Relaxed structures from a DFT study of the ligand transfer F* + SiCl4 → Cl* + SiFCl3, which hands Cl to a top La atom (originally bonded to 9 F; already with 2 Cl in place of as many F) on LaF3(0001)

They can include metastable forms and reference structures, such as a clean host or a free molecule. Learned potentials proposed many of the starting structures, and made any amorphous part.

A slab (Cl2F79La27), relaxed in r2SCAN+rVV10 with the first 24 atoms held:
108
Lattice="12.3864 0 0 6.1932 10.727 0 0 0 27.5" pbc="T T F"
F 9.851 0.834 6.003
F 6.738 0.966 6.004
F 1.99 1.778 6.003
F 3.66 4.408 6.004
F 12.938 4.535 6
F 8.18 5.353 6.004
F 9.845 7.982 6
F 6.738 8.114 6.003
F 14.376 8.937 6
F 10.323 3.577 6.57
F 16.513 7.152 6.57
F 10.322 10.725 6.57
F 0 0 7.025
F 6.193 3.575 7.03
F 12.386 7.151 7.018
La 8.314 2.275 7.205
La 4.007 2.389 7.205
La 12.455 2.486 7.204
La 14.505 5.848 7.205
La 10.198 5.968 7.205
La 6.259 6.062 7.205
La 8.312 9.424 7.204
La 16.392 9.543 7.204
La 12.455 9.638 7.205
F 14.444 3.571 8.008
F 8.256 7.16 8.014
F 14.458 10.723 8.009
F 2.277 0.898 8.405
F 5.841 1.168 8.425
F 10.47 1.515 8.411
F 8.456 4.474 8.4
F 12.024 4.721 8.411
F 4.28 5.082 8.417
F 14.664 8.054 8.409
F 5.833 8.312 8.408
F 10.465 8.681 8.418
F 8.136 2.12 9.612
F 12.656 2.34 9.614
F 3.952 2.621 9.612
F 14.307 5.699 9.589
F 6.477 5.981 9.603
F 10.171 6.206 9.583
F 8.086 9.339 9.624
F 12.686 9.552 9.601
F 16.408 9.783 9.632
F 4.154 0.008 10.389
F 10.307 3.585 10.376
F 4.118 7.128 10.359
La 2.115 1.193 10.835
La 10.285 1.236 10.844
F 6.188 3.579 10.775
La 12.379 4.729 10.83
La 4.078 4.772 10.848
La 8.288 4.797 10.812
F 12.388 7.156 10.815
La 6.166 8.287 10.834
La 10.289 8.368 10.84
La 14.489 8.356 10.825
La 6.21 1.154 10.866
F 18.571 10.719 11.015
F 8.25 7.182 11.236
F 14.427 3.559 11.285
F 14.475 10.712 11.308
F 10.454 5.746 12.02
F 14.593 6.175 12.029
F 4.263 2.158 12.085
F 12.064 2.49 12.068
F 8.361 2.615 12.08
F 5.882 5.972 12.078
F 16.588 9.151 12.106
F 12.114 9.544 12.055
F 8.534 9.78 12.099
F 8.177 5.284 13.152
F 10.235 0.877 13.263
F 6.582 1.044 13.29
F 1.857 1.455 13.259
F 3.764 4.499 13.276
F 12.605 4.863 13.279
F 10.246 8.086 13.296
F 6.563 8.358 13.262
F 14.235 8.461 13.275
F 10.213 3.564 13.678
F 4.197 0.097 13.795
F 4.185 7.035 13.809
F 6.179 3.599 14.16
La 10.268 5.835 14.433
La 14.495 6.005 14.435
La 8.29 2.326 14.51
La 3.975 2.411 14.497
La 12.204 2.441 14.463
La 6.306 6.047 14.486
La 16.533 9.345 14.494
La 8.416 9.625 14.499
La 12.332 9.567 14.457
F 12.353 7.133 14.814
F 6.189 10.714 14.773
F 14.271 3.595 14.993
F 14.523 10.6 14.964
F 8.346 7.233 15.087
F 8.418 4.52 15.535
F 2.509 0.917 15.697
F 10.298 1.781 15.705
F 11.682 4.454 15.695
F 14.954 7.954 15.694
F 5.742 8.074 15.696
F 10.408 9.034 15.713
Cl 5.988 1.261 16.273
Cl 4.276 4.937 16.263

A slab (Cl6F79La27Si), relaxed in r2SCAN+rVV10 with the first 24 atoms held:
113
Lattice="12.3864 0 0 6.1932 10.727 0 0 0 27.5" pbc="T T F"
F 9.851 0.834 6.003
F 6.738 0.966 6.004
F 1.99 1.778 6.003
F 3.66 4.408 6.004
F 12.938 4.535 6
F 8.18 5.353 6.004
F 9.845 7.982 6
F 6.738 8.114 6.003
F 14.376 8.937 6
F 10.323 3.577 6.57
F 16.513 7.152 6.57
F 10.322 10.725 6.57
F 0 0 7.025
F 6.193 3.575 7.03
F 12.386 7.151 7.018
La 8.314 2.275 7.205
La 4.007 2.389 7.205
La 12.455 2.486 7.204
La 14.505 5.848 7.205
La 10.198 5.968 7.205
La 6.259 6.062 7.205
La 8.312 9.424 7.204
La 16.392 9.543 7.204
La 12.455 9.638 7.205
F 14.444 3.571 8.009
F 8.255 7.159 8.014
F 14.459 10.723 8.009
F 2.278 0.898 8.405
F 5.842 1.167 8.424
F 10.469 1.516 8.411
F 8.457 4.474 8.404
F 12.024 4.72 8.411
F 4.28 5.083 8.417
F 14.664 8.055 8.407
F 5.832 8.311 8.411
F 10.465 8.681 8.419
F 8.134 2.119 9.614
F 12.655 2.337 9.613
F 3.957 2.622 9.611
F 14.304 5.702 9.589
F 6.478 5.979 9.606
F 10.172 6.209 9.584
F 8.084 9.338 9.624
F 12.688 9.552 9.6
F 16.405 9.785 9.633
F 4.152 0.009 10.388
F 10.307 3.585 10.373
F 4.119 7.128 10.355
La 2.114 1.192 10.835
La 10.286 1.237 10.842
F 6.19 3.579 10.789
La 12.377 4.73 10.83
La 4.08 4.773 10.848
La 8.29 4.799 10.819
F 12.389 7.158 10.824
La 6.167 8.286 10.838
La 10.287 8.367 10.843
La 14.49 8.356 10.821
La 6.209 1.155 10.863
F 18.569 10.719 11.018
F 8.249 7.181 11.241
F 14.427 3.558 11.285
F 14.475 10.712 11.314
F 10.447 5.743 12.02
F 14.599 6.172 12.025
F 4.257 2.159 12.082
F 12.068 2.492 12.065
F 8.37 2.615 12.082
F 5.882 5.978 12.084
F 16.585 9.148 12.103
F 12.114 9.551 12.05
F 8.53 9.773 12.096
F 8.17 5.284 13.165
F 10.251 0.877 13.265
F 6.576 1.057 13.289
F 1.851 1.435 13.263
F 3.773 4.499 13.277
F 12.602 4.873 13.275
F 10.248 8.084 13.299
F 6.553 8.366 13.277
F 14.233 8.453 13.269
F 10.22 3.564 13.678
F 4.197 0.101 13.785
F 4.18 7.03 13.81
F 6.18 3.606 14.182
La 10.271 5.834 14.445
La 14.487 6.005 14.428
La 12.34 9.571 14.446
La 8.296 2.328 14.508
La 3.979 2.409 14.491
La 12.203 2.433 14.459
La 6.297 6.049 14.498
La 16.533 9.343 14.49
La 8.42 9.632 14.505
F 12.355 7.135 14.824
F 6.191 10.711 14.801
F 14.27 3.588 14.97
F 14.527 10.604 14.956
F 8.339 7.239 15.089
F 8.441 4.502 15.539
F 2.519 0.927 15.707
F 10.298 1.784 15.71
F 11.708 4.447 15.695
F 14.949 7.957 15.691
F 5.707 8.066 15.706
F 10.439 9.06 15.697
Cl 5.992 1.264 16.278
Cl 4.238 4.923 16.267
Cl 10.243 6.566 17.718
Cl 8.144 9.188 17.836
Cl 6.966 6.083 17.989
Si 8.503 7.295 18.482
Cl 8.691 7.351 20.489

A slab (Cl6F79La27Si), relaxed in r2SCAN+rVV10 with the first 24 atoms held:
113
Lattice="12.3864 0 0 6.1932 10.727 0 0 0 27.5" pbc="T T F"
F 9.851 0.834 6.003
F 6.738 0.966 6.004
F 1.99 1.778 6.003
F 3.66 4.408 6.004
F 12.938 4.535 6
F 8.18 5.353 6.004
F 9.845 7.982 6
F 6.738 8.114 6.003
F 14.376 8.937 6
F 10.323 3.577 6.57
F 16.513 7.152 6.57
F 10.322 10.725 6.57
F 0 0 7.025
F 6.193 3.575 7.03
F 12.386 7.151 7.018
La 8.314 2.275 7.205
La 4.007 2.389 7.205
La 12.455 2.486 7.204
La 14.505 5.848 7.205
La 10.198 5.968 7.205
La 6.259 6.062 7.205
La 8.312 9.424 7.204
La 16.392 9.543 7.204
La 12.455 9.638 7.205
F 14.444 3.572 8.009
F 8.255 7.159 8.014
F 14.458 10.723 8.01
F 2.277 0.898 8.405
F 5.843 1.167 8.424
F 10.47 1.517 8.411
F 8.457 4.474 8.4
F 12.024 4.72 8.413
F 4.279 5.082 8.415
F 14.664 8.055 8.408
F 5.834 8.312 8.409
F 10.466 8.681 8.42
F 8.135 2.122 9.611
F 12.655 2.337 9.616
F 3.955 2.622 9.609
F 14.305 5.702 9.59
F 6.476 5.977 9.601
F 10.173 6.207 9.584
F 8.085 9.339 9.626
F 12.686 9.551 9.602
F 16.409 9.785 9.633
F 4.154 0.008 10.387
F 10.309 3.586 10.374
F 4.119 7.129 10.354
La 2.115 1.191 10.837
La 10.29 1.238 10.846
F 6.187 3.578 10.779
La 12.379 4.728 10.834
La 4.081 4.774 10.842
La 8.289 4.796 10.809
F 12.388 7.157 10.821
La 6.168 8.288 10.836
La 10.287 8.369 10.844
La 14.49 8.355 10.823
La 6.211 1.153 10.861
F 18.572 10.718 11.02
F 8.251 7.18 11.233
F 14.429 3.559 11.283
F 14.476 10.711 11.306
F 10.454 5.746 12.022
F 14.593 6.174 12.027
F 4.263 2.154 12.08
F 12.062 2.492 12.073
F 8.366 2.618 12.076
F 5.884 5.973 12.074
F 16.59 9.145 12.106
F 12.108 9.545 12.057
F 8.536 9.779 12.104
F 8.181 5.289 13.151
F 10.222 0.871 13.258
F 6.58 1.044 13.286
F 1.86 1.462 13.256
F 3.772 4.503 13.27
F 12.601 4.87 13.287
F 10.244 8.087 13.309
F 6.572 8.348 13.269
F 14.233 8.46 13.274
F 10.22 3.562 13.685
F 4.195 0.097 13.804
F 4.18 7.033 13.802
F 6.182 3.6 14.143
La 10.27 5.831 14.435
La 14.494 6.007 14.432
La 8.294 2.322 14.5
La 3.984 2.419 14.482
La 12.213 2.433 14.48
La 6.306 6.044 14.48
La 16.524 9.342 14.491
La 8.415 9.621 14.515
La 12.329 9.566 14.456
F 12.351 7.135 14.824
F 6.185 10.707 14.752
F 14.277 3.607 14.98
F 14.516 10.593 14.963
F 8.346 7.232 15.105
F 8.412 4.518 15.533
F 2.508 0.949 15.685
F 10.283 1.77 15.697
F 11.676 4.451 15.711
F 5.715 8.046 15.695
F 14.953 7.951 15.696
F 10.415 9.05 15.732
Cl 6.007 1.277 16.267
Cl 4.282 4.923 16.265
Cl 7.397 9.652 17.73
Cl 12.74 2.158 17.776
Si 1.491 0.717 18.661
Cl 3.427 1.243 18.685
Cl 0.814 0.51 20.554

A slab (Cl6F79La27Si), relaxed in r2SCAN+rVV10 with the first 24 atoms held:
113
Lattice="12.3864 0 0 6.1932 10.727 0 0 0 27.5" pbc="T T F"
F 9.851 0.834 6.003
F 6.738 0.966 6.004
F 1.99 1.778 6.003
F 3.66 4.408 6.004
F 12.938 4.535 6
F 8.18 5.353 6.004
F 9.845 7.982 6
F 6.738 8.114 6.003
F 14.376 8.937 6
F 10.323 3.577 6.57
F 16.513 7.152 6.57
F 10.322 10.725 6.57
F 0 0 7.025
F 6.193 3.575 7.03
F 12.386 7.151 7.018
La 8.314 2.275 7.205
La 4.007 2.389 7.205
La 12.455 2.486 7.204
La 14.505 5.848 7.205
La 10.198 5.968 7.205
La 6.259 6.062 7.205
La 8.312 9.424 7.204
La 16.392 9.543 7.204
La 12.455 9.638 7.205
F 14.447 3.579 8.007
F 8.26 7.156 8.01
F 14.452 10.722 8.01
F 2.254 0.897 8.397
F 5.843 1.171 8.426
F 10.478 1.507 8.402
F 8.465 4.472 8.404
F 12.021 4.725 8.414
F 4.277 5.076 8.41
F 14.655 8.053 8.397
F 5.849 8.332 8.39
F 10.469 8.672 8.432
F 8.172 2.114 9.607
F 12.646 2.389 9.614
F 3.918 2.599 9.614
F 14.3 5.727 9.608
F 6.48 6.013 9.584
F 10.194 6.192 9.609
F 8.13 9.319 9.64
F 12.664 9.537 9.62
F 16.379 9.758 9.616
F 4.139 7.124 10.339
F 4.144 0.018 10.405
F 10.294 3.576 10.452
F 6.171 3.578 10.596
La 2.098 1.207 10.826
La 10.287 1.21 10.825
La 12.363 4.733 10.848
La 4.079 4.768 10.82
La 8.265 4.795 10.811
La 6.183 8.287 10.802
La 14.508 8.352 10.807
F 6.188 10.71 10.825
La 6.216 1.162 10.853
F 12.402 7.171 10.88
La 10.287 8.374 10.886
F 8.27 7.168 11.209
F 14.44 10.698 11.238
F 14.432 3.59 11.257
F 5.905 5.869 12.044
F 4.36 2.163 12.106
F 12.069 2.38 12.086
F 8.207 2.661 12.084
F 10.504 5.766 12.08
F 14.664 6.243 12.068
F 16.645 9.165 12.096
F 12.023 9.584 12.118
F 8.524 9.858 12.163
F 9.831 0.836 13.141
F 6.708 8.127 13.15
F 2.045 1.692 13.187
F 8.224 5.273 13.161
F 3.815 4.543 13.28
F 12.718 4.77 13.271
F 14.267 8.606 13.266
F 6.503 1.003 13.354
F 10.184 8.133 13.42
F 10.246 3.487 13.75
F 4.268 7.125 13.903
F 18.51 10.712 13.884
F 6.192 3.603 14.068
F 4.06 0.025 14.32
La 6.331 6.014 14.432
La 8.291 2.293 14.491
La 12.38 2.414 14.49
La 4.021 2.459 14.478
La 10.282 5.793 14.504
La 14.561 6.032 14.452
La 12.346 9.549 14.5
La 16.456 9.514 14.486
La 8.131 9.547 14.557
F 12.401 7.11 14.669
F 14.402 3.671 15.079
F 8.298 7.161 15.127
F 14.405 10.621 15.109
F 10.484 1.334 15.53
F 8.415 4.432 15.534
F 1.725 0.993 15.578
F 6 8.58 15.556
F 11.756 4.386 15.692
F 14.963 7.994 15.679
F 10.469 8.517 15.98
Cl 5.957 1.46 16.32
Cl 4.383 5.004 16.279
Cl 10.194 6.344 17.581
Cl 12.533 8.975 17.556
Cl 8.801 9.64 17.66
Si 10.509 8.401 17.762
Cl 10.57 8.433 19.851

A slab (Cl3F78La27), relaxed in r2SCAN+rVV10 with the first 24 atoms held:
108
Lattice="12.3864 0 0 6.1932 10.727 0 0 0 27.5" pbc="T T F"
F 9.851 0.834 6.003
F 6.738 0.966 6.004
F 1.99 1.778 6.003
F 3.66 4.408 6.004
F 12.938 4.535 6
F 8.18 5.353 6.004
F 9.845 7.982 6
F 6.738 8.114 6.003
F 14.376 8.937 6
F 10.323 3.577 6.57
F 16.513 7.152 6.57
F 10.322 10.725 6.57
F 0 0 7.025
F 6.193 3.575 7.03
F 12.386 7.151 7.018
La 8.314 2.275 7.205
La 4.007 2.389 7.205
La 12.455 2.486 7.204
La 14.505 5.848 7.205
La 10.198 5.968 7.205
La 6.259 6.062 7.205
La 8.312 9.424 7.204
La 16.392 9.543 7.204
La 12.455 9.638 7.205
F 2.064 3.574 8.044
F 8.253 7.153 8.036
F 14.455 10.726 8.04
F 2.301 0.928 8.417
F 5.853 1.115 8.41
F 10.429 1.521 8.399
F 8.498 4.493 8.404
F 12.034 4.695 8.393
F 4.242 5.104 8.399
F 14.674 8.091 8.386
F 5.848 8.279 8.399
F 10.438 8.683 8.403
F 8.046 2.224 9.618
F 12.611 2.259 9.599
F 4.139 2.65 9.604
F 14.235 5.823 9.584
F 6.445 5.85 9.601
F 10.262 6.219 9.588
F 8.055 9.367 9.618
F 12.623 9.456 9.631
F 16.485 9.787 9.631
F 4.12 0.024 10.327
F 10.329 3.565 10.334
F 4.133 7.141 10.278
La 10.317 1.232 10.833
La 12.364 4.742 10.806
La 4.134 4.8 10.823
La 8.303 4.757 10.832
La 6.155 8.312 10.822
La 14.492 8.31 10.806
La 10.314 8.392 10.831
La 2.089 1.189 10.86
La 6.161 1.173 10.862
F 12.371 7.159 10.989
F 2.076 3.585 11.102
F 6.206 3.587 11.121
F 6.198 10.704 11.085
F 8.251 7.161 11.207
F 14.451 10.709 11.203
F 10.269 5.631 12.024
F 14.788 6.049 12.045
F 5.909 6.18 12.044
F 4.044 2.102 12.09
F 8.556 2.505 12.093
F 12.229 2.594 12.074
F 16.456 9.093 12.126
F 8.63 9.679 12.096
F 12.024 9.801 12.13
F 13.857 8.173 13.138
F 10.652 0.796 13.159
F 12.492 5.259 13.152
F 1.73 1.095 13.305
F 6.311 1.601 13.29
F 4.36 4.55 13.27
F 8.029 4.923 13.274
F 10.418 8.031 13.291
F 6.459 8.489 13.271
F 10.369 3.471 13.738
F 16.409 7.136 13.894
F 4.177 0.125 14.007
F 14.419 3.611 14.225
F 14.445 10.691 14.247
La 10.335 5.766 14.437
La 6.12 6.089 14.431
La 14.344 6.057 14.44
La 12.327 2.277 14.496
La 8.317 2.424 14.513
La 4.223 2.481 14.484
La 12.311 9.453 14.523
La 16.536 9.476 14.524
La 8.393 9.568 14.486
F 6.293 3.725 14.922
F 8.284 7.137 14.86
F 6.226 10.589 15.004
F 12.27 7.105 15.139
F 12.094 4.408 15.548
F 14.655 8.331 15.549
F 10.233 1.415 15.585
F 8.918 4.406 15.725
F 5.668 8.014 15.719
F 10.283 8.93 15.731
Cl 6.214 1.032 16.308
Cl 2.301 1.278 16.302
Cl 3.947 5.022 16.277
